Relaxed surfaces of Nb4BeC2 (C2/m)

Miller indices refer to the conventional cell with roughly a = 11.1 Å, b = 3.2 Å, c = 5.5 Å, beta = 99.5°. A slab's termination, or an adsorbate's site, needn't be the most stable one. Unless it was free, the lattice is the bulk crystal's, which may come from another functional.

A (101) slab (4 Be, 8 C and 16 Nb atoms), relaxed in RPBE:
28
Lattice="3.1984 0 0 0 13.072 0 0 0 21.8447" pbc="T T F"
Be 1.599 11.037 7.065
C 1.599 1.246 7.508
Nb 0 6.209 7.52
C 1.599 7.663 7.469
Nb 0 2.694 7.683
Nb 0 9.178 7.698
Nb 0 12.79 7.903
Nb 1.599 1.292 9.776
C 0 2.814 9.813
Be 0 6.073 9.759
Nb 1.599 7.786 9.839
C 0 9.364 9.834
Nb 1.599 10.896 9.813
Nb 1.599 4.375 9.854
Nb 0 2.869 11.991
C 1.599 4.43 12.032
Nb 0 9.42 12.031
C 1.599 10.952 12.011
Nb 0 12.53 12.006
Be 1.599 1.172 12.086
Nb 0 5.953 12.069
Nb 1.599 7.527 13.942
Nb 1.599 11.138 14.147
Nb 1.599 4.551 14.162
Nb 1.599 1.035 14.325
C 0 5.999 14.337
C 0 12.653 14.376
Be 0 9.28 14.78

A (101) slab with N added as an adsorbate (8 Be, 16 C, 1 N and 32 Nb atoms), relaxed in RPBE with the first 28 atoms held:
57
Lattice="6.3969 0 0 0 13.072 0 0 0 21.8447" pbc="T T F"
Be 1.599 11.037 5.815
Be 4.798 11.037 5.815
C 1.599 7.663 6.219
C 4.798 7.663 6.219
C 1.599 1.246 6.258
C 4.798 1.246 6.258
Nb 0 6.209 6.27
Nb 3.198 6.209 6.27
Nb 0 2.694 6.433
Nb 3.198 2.694 6.433
Nb 0 9.178 6.448
Nb 3.198 9.178 6.448
Nb 0 12.79 6.653
Nb 3.198 12.79 6.653
Nb 1.599 1.292 8.526
Nb 4.798 1.292 8.526
Be 0 6.073 8.509
Be 3.198 6.073 8.509
C 0 2.814 8.563
C 3.198 2.814 8.563
Nb 1.599 4.375 8.604
Nb 4.798 4.375 8.604
Nb 1.599 7.786 8.589
Nb 4.798 7.786 8.589
C 0 9.364 8.584
C 3.198 9.364 8.584
Nb 1.599 10.896 8.563
Nb 4.798 10.896 8.563
Nb 3.198 2.872 10.733
Nb 0 12.538 10.732
Be 1.613 1.161 10.803
Be 4.783 1.161 10.803
Nb 0 2.855 10.786
C 1.594 4.431 10.784
C 4.803 4.431 10.784
Nb 0 5.964 10.807
Nb 3.198 5.953 10.837
Nb 0 9.429 10.793
Nb 3.198 9.423 10.793
C 1.599 10.959 10.766
C 4.798 10.959 10.766
Nb 3.198 12.53 10.756
Nb 1.611 7.504 12.702
Nb 4.786 7.504 12.702
Nb 1.52 4.481 12.902
Nb 4.877 4.481 12.902
Nb 1.61 11.191 12.903
Nb 4.787 11.191 12.903
Nb 1.504 1.143 13.03
Nb 4.893 1.143 13.029
C 3.198 5.946 13.083
C 0 6 13.066
C 0 12.684 13.107
C 3.198 12.719 13.122
N 0 2.794 13.172
Be 0.001 9.302 13.507
Be 3.198 9.305 13.499
